Relaxed crystal structures

ZnInGaO4 (P21/m), relaxed in r2SCAN+rVV10:
{"group": "P2_1/m", "cell": {"a": 5.77, "b": 3.283, "c": 8.794, "beta": 102.79}, "sites": [["In", "2e", 0.2558, 0.25, 0.0042], ["Ga", "2e", 0.9644, 0.75, 0.6525], ["Zn", "2e", 0.4666, 0.25, 0.6429], ["O", "2e", 0.042, 0.75, 0.8755], ["O", "2e", 0.5395, 0.25, 0.8762], ["O", "2e", 0.8963, 0.75, 0.3835], ["O", "2e", 0.3602, 0.25, 0.3887]]}
